Relaxed structures: R-3 CrI3(0001) on I41/amd ZrSiO4(100)

2 cells of CrI3(0001) on 2 of ZrSiO4(100), with [11-20] along [010]; the film is strained by +0.4% and −4.2% in the plane and +2.1% along its normal. The learned potential PET-MAD placed the film on the substrate, for up to three pairs of terminations. DFT then relaxed up to 6 Å on each side of the interface, with the rest of the substrate held and the rest of the film rigid, and the same atoms of each slab alone.

The interface (16 Cr, 48 I, 96 O, 24 Si and 24 Zr atoms), relaxed in r2SCAN+rVV10:
208
Lattice="0 6.6055 0 -11.9793 0 0 0 0 60.48" pbc="T T F"
O -7.23 3.301 7.614
O -1.24 3.301 7.614
O -6.248 6.604 7.613
O -0.259 6.604 7.613
O -8.592 1.187 8.658
O -2.603 1.187 8.658
O -10.872 2.111 8.657
O -4.883 2.111 8.657
Si -6.021 3.301 8.672
Si -0.032 3.301 8.672
O -10.873 4.492 8.656
O -4.884 4.492 8.656
O -8.594 5.413 8.655
O -2.605 5.413 8.655
Si -7.455 6.603 8.672
Si -1.465 6.603 8.672
Zr -8.914 3.301 8.833
Zr -2.924 3.301 8.833
Zr -10.554 6.603 8.832
Zr -4.564 6.603 8.832
O -6.999 3.302 10.02
O -1.009 3.302 10.02
O -6.476 6.604 10.02
O -0.487 6.604 10.02
O -9.387 3.302 10.87
O -3.398 3.302 10.87
O -10.081 6.604 10.87
O -4.091 6.604 10.87
Zr -6.009 0 12.083
Zr -0.019 0 12.083
O -7.924 1.22 12.09
O -1.935 1.22 12.09
O -11.543 2.082 12.091
O -5.554 2.082 12.091
Si -10.474 3.302 12.087
Zr -7.467 3.303 12.083
Si -4.484 3.302 12.087
Zr -1.478 3.303 12.083
O -11.543 4.522 12.091
O -5.553 4.522 12.091
O -7.923 5.385 12.092
O -1.933 5.385 12.092
Si -8.993 6.604 12.086
Si -3.003 6.604 12.086
O -10.058 0 13.305
O -4.068 0 13.305
O -9.409 3.303 13.305
O -3.419 3.303 13.305
O -6.414 0 14.172
O -0.424 0 14.172
O -7.063 3.303 14.172
O -1.073 3.303 14.172
Zr -10.482 0 15.39
Si -7.487 0 15.39
Zr -4.492 0 15.39
Si -1.497 0 15.39
O -8.56 1.218 15.39
O -2.571 1.218 15.39
O -10.906 2.085 15.39
O -4.917 2.085 15.39
Zr -8.985 3.303 15.39
Si -5.99 3.303 15.39
Zr -2.995 3.303 15.39
Si 0 3.303 15.39
O -10.906 4.521 15.39
O -4.917 4.521 15.39
O -8.56 5.387 15.39
O -2.571 5.387 15.39
O -6.414 0 16.608
O -0.424 0 16.608
O -7.063 3.303 16.608
O -1.073 3.303 16.608
O -10.058 0 17.474
O -4.068 0 17.474
O -9.409 3.303 17.474
O -3.419 3.303 17.474
Si -8.985 0 18.692
Zr -5.99 0 18.692
Si -2.995 0 18.692
Zr 0 0 18.692
O -7.911 1.218 18.692
O -1.922 1.218 18.692
O -11.555 2.085 18.692
O -5.565 2.085 18.692
Si -10.482 3.303 18.692
Zr -7.487 3.303 18.692
Si -4.492 3.303 18.692
Zr -1.497 3.303 18.692
O -11.555 4.521 18.692
O -5.565 4.521 18.692
O -7.911 5.387 18.692
O -1.922 5.387 18.692
O -10.058 0 19.911
O -4.068 0 19.911
O -9.409 3.303 19.911
O -3.419 3.303 19.911
O -6.414 0 20.777
O -0.424 0 20.777
O -7.063 3.303 20.777
O -1.073 3.303 20.777
Zr -10.464 0.001 21.999
Si -7.48 0.001 21.995
Zr -4.473 0.001 21.996
Si -1.488 0.001 21.998
O -8.549 1.222 21.995
O -2.557 1.222 21.993
O -10.918 2.083 21.995
O -4.929 2.082 21.993
Zr -9.002 3.304 21.997
Si -5.998 3.304 21.997
Zr -3.013 3.304 21.995
Si -0.007 3.304 21.995
O -10.918 4.525 21.993
O -4.929 4.525 21.994
O -8.548 5.385 21.995
O -2.558 5.386 21.995
O -6.391 0.002 23.213
O -0.401 0.002 23.217
O -7.086 3.302 23.216
O -1.095 3.306 23.213
O -9.995 0 24.064
O -4.004 0.005 24.059
O -9.472 3.311 24.061
O -3.482 3.299 24.058
Zr -11.919 0.008 25.266
Zr -7.546 3.309 25.262
Zr -1.558 3.302 25.252
Zr -5.93 6.603 25.251
Si -9.014 0.009 25.401
O -7.875 1.196 25.416
O -1.89 1.188 25.415
O -11.591 2.123 25.409
O -5.599 2.111 25.43
Si -10.451 3.311 25.399
Si -4.462 3.3 25.396
O -11.589 4.499 25.43
O -5.598 4.49 25.396
O -7.875 5.425 25.423
O -1.886 5.415 25.418
Si -3.025 6.601 25.398
O -10.221 0.021 26.465
O -9.243 3.313 26.462
O -3.253 3.295 26.457
O -4.237 6.582 26.458
I -0.547 1.331 29.235
I -6.541 4.633 29.233
I -8.637 1.457 29.295
I -4.424 1.488 29.304
I -10.409 4.761 29.295
I -2.649 4.798 29.295
Cr -10.536 0.332 30.861
Cr -2.533 0.355 30.876
Cr -8.521 3.638 30.869
Cr -4.543 3.655 30.866
I -6.526 2.65 32.441
I -0.541 5.951 32.44
I -10.426 2.514 32.453
I -2.639 2.542 32.459
I -8.635 5.825 32.456
I -4.442 5.834 32.459
I -4.548 1.372 36.006
I -8.425 1.543 36.006
I -0.652 1.554 36.006
I -10.538 4.675 36.006
I -2.435 4.846 36.006
I -6.641 4.857 36.006
Cr -6.538 0.389 37.606
Cr -2.545 0.389 37.595
Cr -8.535 3.692 37.595
Cr -0.548 3.692 37.606
I -6.648 2.537 39.196
I -2.442 2.526 39.196
I -10.525 2.708 39.196
I -8.431 5.829 39.196
I -0.658 5.84 39.196
I -4.535 6.011 39.196
I -8.541 1.372 42.806
I -0.439 1.543 42.806
I -4.645 1.554 42.806
I -2.551 4.675 42.806
I -6.428 4.846 42.806
I -10.635 4.857 42.806
Cr -10.531 0.389 44.407
Cr -6.538 0.389 44.395
Cr -4.542 3.692 44.407
Cr -0.548 3.692 44.395
I -10.641 2.537 45.996
I -6.435 2.526 45.996
I -2.538 2.708 45.996
I -4.651 5.84 45.996
I -0.445 5.829 45.996
I -8.528 6.011 45.996
I -0.555 1.372 49.606
I -4.432 1.543 49.606
I -8.638 1.554 49.606
I -6.545 4.675 49.606
I -10.421 4.846 49.606
I -2.648 4.857 49.606
Cr -10.531 0.389 51.196
Cr -2.545 0.389 51.207
Cr -8.535 3.692 51.207
Cr -4.542 3.692 51.196
I -10.428 2.526 52.796
I -2.655 2.537 52.796
I -6.532 2.708 52.796
I -8.645 5.84 52.796
I -4.438 5.829 52.796
I -0.542 6.011 52.796

The strained slab of R-3 CrI3(0001) alone (16 Cr and 48 I atoms), relaxed in r2SCAN+rVV10:
64
Lattice="0 6.6055 0 -11.9793 0 0 0 0 38.4" pbc="T T F"
I -0.547 1.344 7.428
I -8.641 1.477 7.409
I -4.423 1.472 7.409
I -6.537 4.648 7.428
I -10.414 4.774 7.409
I -2.651 4.779 7.408
Cr -10.537 0.347 9.002
Cr -2.531 0.346 9.007
Cr -8.521 3.65 9.007
Cr -4.547 3.65 9.002
I -10.42 2.518 10.601
I -2.652 2.526 10.6
I -6.529 2.648 10.582
I -8.642 5.829 10.601
I -4.431 5.822 10.601
I -0.539 5.95 10.582
I -4.544 1.331 14.205
I -8.421 1.502 14.205
I -0.648 1.513 14.205
I -10.534 4.634 14.205
I -6.638 4.816 14.205
I -2.431 4.805 14.205
Cr -6.534 0.348 15.806
Cr -2.541 0.348 15.794
Cr -8.531 3.651 15.794
Cr -0.544 3.651 15.806
I -6.644 2.496 17.395
I -2.438 2.486 17.395
I -10.521 2.667 17.395
I -8.427 5.788 17.395
I -0.654 5.799 17.395
I -4.531 5.97 17.395
I -8.537 1.331 21.005
I -4.641 1.513 21.005
I -0.435 1.502 21.005
I -2.547 4.634 21.005
I -10.631 4.816 21.005
I -6.424 4.805 21.005
Cr -10.527 0.348 22.606
Cr -6.534 0.348 22.594
Cr -4.537 3.651 22.606
Cr -0.544 3.651 22.594
I -10.637 2.496 24.195
I -6.431 2.486 24.195
I -2.534 2.667 24.195
I -4.647 5.799 24.195
I -0.441 5.788 24.195
I -8.524 5.97 24.195
I -0.551 1.331 27.805
I -8.634 1.513 27.805
I -4.428 1.502 27.805
I -6.541 4.634 27.805
I -10.417 4.805 27.805
I -2.644 4.816 27.805
Cr -10.527 0.348 29.395
Cr -2.541 0.348 29.406
Cr -8.531 3.651 29.406
Cr -4.537 3.651 29.395
I -10.424 2.486 30.995
I -2.651 2.496 30.995
I -6.528 2.667 30.995
I -8.64 5.799 30.995
I -4.434 5.788 30.995
I -0.538 5.97 30.995
